Relaxed surfaces of CaPd3Se4 (Pm-3n)

Miller indices refer to the conventional cell with roughly a = 7.0 Å. A slab's termination, or an adsorbate's site, needn't be the most stable one. Unless it was free, the lattice is the bulk crystal's, which may come from another functional.

A (110) slab (6 Ca, 18 Pd and 24 Se atoms), relaxed in r2SCAN with the first 18 atoms held:
48
Lattice="6.9936 0 0 0 9.8904 0 0 0 29.8556" pbc="T T F"
Pd 0 6.182 12.455
Pd 3.497 8.654 12.455
Se 1.748 0 13.692
Se 5.245 0 13.692
Pd 1.748 2.473 13.692
Pd 5.245 2.473 13.692
Se 1.748 4.945 13.692
Se 5.245 4.945 13.692
Pd 3.497 6.182 14.928
Pd 0 8.654 14.928
Ca 3.497 0 16.164
Se 1.748 2.473 16.164
Se 5.245 2.473 16.164
Ca 0 4.945 16.164
Se 1.748 7.418 16.164
Se 5.245 7.418 16.164
Pd 0 1.236 17.4
Pd 3.497 3.709 17.4
Se 1.178 5.418 8.319
Se 5.816 5.418 8.319
Se 1.772 0.237 8.498
Se 5.221 0.237 8.498
Pd 1.393 7.77 8.815
Pd 5.601 7.77 8.815
Pd 0 1.46 9.596
Pd 3.497 1.312 9.846
Pd 0 4.174 10.126
Se 1.71 2.578 11.134
Se 5.283 2.578 11.134
Se 1.85 7.285 11.205
Se 5.143 7.285 11.205
Ca 3.497 4.896 11.379
Ca 0 9.428 11.511
Se 1.785 0.019 18.633
Se 5.209 0.019 18.633
Se 1.701 4.879 18.638
Se 5.293 4.879 18.638
Pd 1.519 7.348 18.659
Pd 5.474 7.348 18.659
Pd 3.497 1.507 19.823
Pd 0 3.536 19.85
Pd 3.497 8.638 20.231
Ca 0 0.056 20.913
Ca 3.497 4.894 20.896
Se 1.695 7.369 21.159
Se 5.299 7.369 21.159
Se 1.743 2.495 21.261
Se 5.251 2.495 21.261

A (110) slab (6 Ca, 18 Pd and 24 Se atoms), relaxed in r2SCAN with the first 16 atoms held:
48
Lattice="6.9936 0 0 0 9.8904 0 0 0 28.6193" pbc="T T F"
Se 1.748 0 12.455
Se 5.245 0 12.455
Se 1.748 4.945 12.455
Se 5.245 4.945 12.455
Pd 1.748 7.418 12.455
Pd 5.245 7.418 12.455
Pd 3.497 1.236 13.692
Pd 0 3.709 13.692
Ca 0 0 14.928
Se 1.748 2.473 14.928
Se 5.245 2.473 14.928
Ca 3.497 4.945 14.928
Se 1.748 7.418 14.928
Se 5.245 7.418 14.928
Pd 0 6.182 16.164
Pd 3.497 8.654 16.164
Se 1.179 0.167 7.047
Se 5.814 0.167 7.047
Se 2.318 4.778 7.047
Se 4.676 4.778 7.047
Pd 1.748 2.473 7.498
Pd 5.245 2.473 7.498
Pd 3.497 6.14 8.755
Pd 0 8.695 8.755
Se 1.748 7.418 9.937
Se 5.245 7.418 9.937
Se 1.748 2.473 9.961
Se 5.245 2.473 9.961
Ca 3.497 0.007 10.142
Ca 0 4.938 10.142
Pd 0 1.224 11.187
Pd 3.497 3.721 11.187
Pd 1.748 2.473 17.365
Pd 5.245 2.473 17.365
Se 1.764 4.963 17.456
Se 5.23 4.963 17.456
Se 1.733 9.872 17.456
Se 5.26 9.872 17.456
Pd 3.497 6.386 18.595
Pd 0 8.449 18.595
Pd 0 1.343 19.184
Pd 3.497 3.603 19.184
Ca 0 4.963 19.773
Ca 3.497 9.873 19.773
Se 1.748 7.418 20.013
Se 5.245 7.418 20.013
Se 1.748 2.473 20.413
Se 5.245 2.473 20.413

A (100) slab (8 Ca, 24 Pd and 32 Se atoms), relaxed in r2SCAN with the first 26 atoms held:
64
Lattice="6.9936 0 0 0 13.9872 0 0 0 29.0072" pbc="T T F"
Se 1.748 1.748 12.755
Se 5.245 1.748 12.755
Pd 0 3.497 12.755
Se 1.748 5.245 12.755
Se 5.245 5.245 12.755
Se 1.748 8.742 12.755
Se 5.245 8.742 12.755
Pd 0 10.49 12.755
Se 1.748 12.239 12.755
Se 5.245 12.239 12.755
Ca 0 0 14.504
Pd 3.497 1.748 14.504
Pd 3.497 5.245 14.504
Ca 0 6.994 14.504
Pd 3.497 8.742 14.504
Pd 3.497 12.239 14.504
Se 1.748 1.748 16.252
Se 5.245 1.748 16.252
Pd 0 3.497 16.252
Se 1.748 5.245 16.252
Se 5.245 5.245 16.252
Se 1.748 8.742 16.252
Se 5.245 8.742 16.252
Pd 0 10.49 16.252
Se 1.748 12.239 16.252
Se 5.245 12.239 16.252
Ca 0 6.993 8.05
Pd 3.497 3.346 8.859
Pd 3.497 10.64 8.858
Se 1.706 1.685 9.072
Se 5.288 1.685 9.072
Se 1.706 12.301 9.072
Se 5.288 12.301 9.072
Se 1.756 5.14 9.184
Se 5.237 5.14 9.184
Se 1.756 8.846 9.184
Se 5.238 8.846 9.184
Pd 0 3.404 9.55
Pd 0 10.582 9.549
Pd 1.919 0 10.907
Pd 5.075 0 10.907
Pd 1.887 6.994 10.948
Pd 5.106 6.994 10.948
Ca 3.497 3.499 11.474
Ca 3.497 10.487 11.473
Ca 3.497 3.494 17.534
Ca 3.497 10.493 17.534
Pd 1.887 0 18.059
Pd 5.106 0 18.059
Pd 1.919 6.994 18.1
Pd 5.075 6.994 18.1
Pd 0 3.59 19.457
Pd 0 10.399 19.458
Se 1.756 1.854 19.823
Se 5.237 1.854 19.823
Se 1.756 12.134 19.824
Se 5.238 12.134 19.824
Se 1.706 5.309 19.935
Se 5.288 5.309 19.935
Se 1.706 8.679 19.935
Se 5.288 8.679 19.935
Pd 3.497 3.648 20.148
Pd 3.497 10.341 20.149
Ca 0 0.001 20.957

A (211) slab (8 Ca, 24 Pd and 32 Se atoms), relaxed in r2SCAN:
64
Lattice="9.8904 0 0 0 12.1133 0 0 0 26.4405" pbc="T T F"
Se 7.266 3.184 7.68
Se 2.625 9.241 7.68
Pd 5.996 4.987 8.642
Pd 3.895 11.044 8.642
Se 4.955 1.141 8.73
Se 4.936 7.197 8.73
Se 9.886 1.072 8.922
Se 0.005 7.128 8.922
Pd 7.373 1.177 9.114
Pd 2.517 7.233 9.114
Ca 9.632 4.038 9.155
Ca 0.259 10.095 9.155
Pd 3.929 3.136 9.674
Pd 5.962 9.192 9.674
Se 2.387 4.978 10.186
Se 7.503 11.035 10.186
Se 7.332 5.135 10.598
Se 2.558 11.191 10.598
Pd 1.128 1.017 11.112
Pd 8.763 7.073 11.112
Pd 7.391 2.964 11.738
Ca 4.789 6.042 11.708
Pd 2.5 9.021 11.738
Ca 5.102 12.099 11.708
Se 4.93 2.947 11.852
Se 9.847 3.004 11.905
Se 4.961 9.004 11.852
Se 0.043 9.06 11.905
Pd 1.259 5.037 12.418
Pd 8.631 11.093 12.418
Se 2.497 1.03 13.23
Se 7.442 0.989 13.211
Se 2.448 7.046 13.211
Se 7.393 7.086 13.23
Pd 3.686 3.039 14.023
Pd 6.204 9.096 14.023
Se 4.989 5.072 14.536
Se 4.902 11.129 14.536
Se 0.016 5.128 14.588
Se 9.875 11.185 14.588
Ca 0.156 2.033 14.733
Pd 7.445 5.111 14.703
Ca 9.734 8.09 14.733
Pd 2.446 11.168 14.703
Pd 6.073 1.002 15.329
Pd 3.817 7.059 15.329
Se 7.503 2.941 15.843
Se 2.387 8.997 15.843
Se 2.558 3.097 16.255
Se 7.332 9.154 16.255
Pd 1.016 4.94 16.766
Pd 8.874 10.997 16.766
Pd 2.428 0.842 17.326
Ca 5.204 4.037 17.286
Pd 7.463 6.899 17.326
Ca 4.686 10.094 17.286
Se 4.941 0.947 17.518
Se 4.95 7.004 17.518
Se 0.009 0.878 17.71
Se 9.881 6.935 17.71
Pd 8.84 3.088 17.798
Pd 1.05 9.145 17.798
Se 7.57 4.892 18.76
Se 2.321 10.948 18.76

A (210) slab (8 Ca, 24 Pd and 32 Se atoms), relaxed in r2SCAN with the first 22 atoms held:
64
Lattice="6.9936 0 0 0 15.6381 0 0 0 26.7486" pbc="T T F"
Se 1.748 7.037 11.42
Se 5.245 7.037 11.42
Pd 3.497 10.947 11.42
Se 1.748 14.856 11.42
Se 5.245 14.856 11.42
Ca 3.497 1.564 12.201
Se 1.748 3.91 12.983
Se 5.245 3.91 12.983
Pd 3.497 7.819 12.983
Se 1.748 11.729 12.983
Se 5.245 11.729 12.983
Pd 0 2.346 13.765
Ca 0 6.255 13.765
Pd 0 10.165 13.765
Pd 1.748 14.074 13.765
Pd 5.245 14.074 13.765
Se 1.748 0.782 14.547
Se 5.245 0.782 14.547
Pd 3.497 4.691 14.547
Se 1.748 8.601 14.547
Se 5.245 8.601 14.547
Ca 3.497 10.947 15.329
Se 1.819 14.731 7.718
Se 5.174 14.731 7.718
Ca 0 3.44 8.013
Se 1.857 5.563 8.217
Se 5.137 5.563 8.217
Pd 1.826 12.48 8.579
Pd 5.168 12.48 8.579
Pd 3.497 0.614 8.781
Ca 3.497 7.783 9.263
Pd 0 14.576 9.37
Pd 0 6.344 9.567
Se 1.854 10.234 9.655
Se 5.139 10.234 9.655
Se 1.813 2.248 9.778
Se 5.181 2.248 9.778
Pd 3.497 13.706 10.158
Pd 2.039 4.632 10.575
Pd 4.955 4.632 10.575
Pd 0 8.895 10.716
Ca 0 12.194 10.892
Pd 0 1.05 10.969
Pd 3.497 1.613 16.137
Se 1.704 5.411 16.059
Se 5.29 5.411 16.059
Se 1.63 13.341 16.123
Se 5.364 13.341 16.123
Pd 0 11.504 16.687
Ca 0 0.134 16.759
Pd 0 3.718 16.825
Pd 1.971 7.766 16.887
Pd 5.022 7.766 16.887
Pd 3.497 13.606 17.63
Se 1.74 2.222 17.795
Se 5.254 2.222 17.795
Se 1.587 9.975 17.868
Se 5.407 9.975 17.868
Ca 3.497 4.503 18.112
Pd 3.497 11.143 18.751
Se 2.315 7.021 19.205
Se 4.679 7.021 19.205
Se 2.344 13.143 19.806
Se 4.649 13.143 19.806
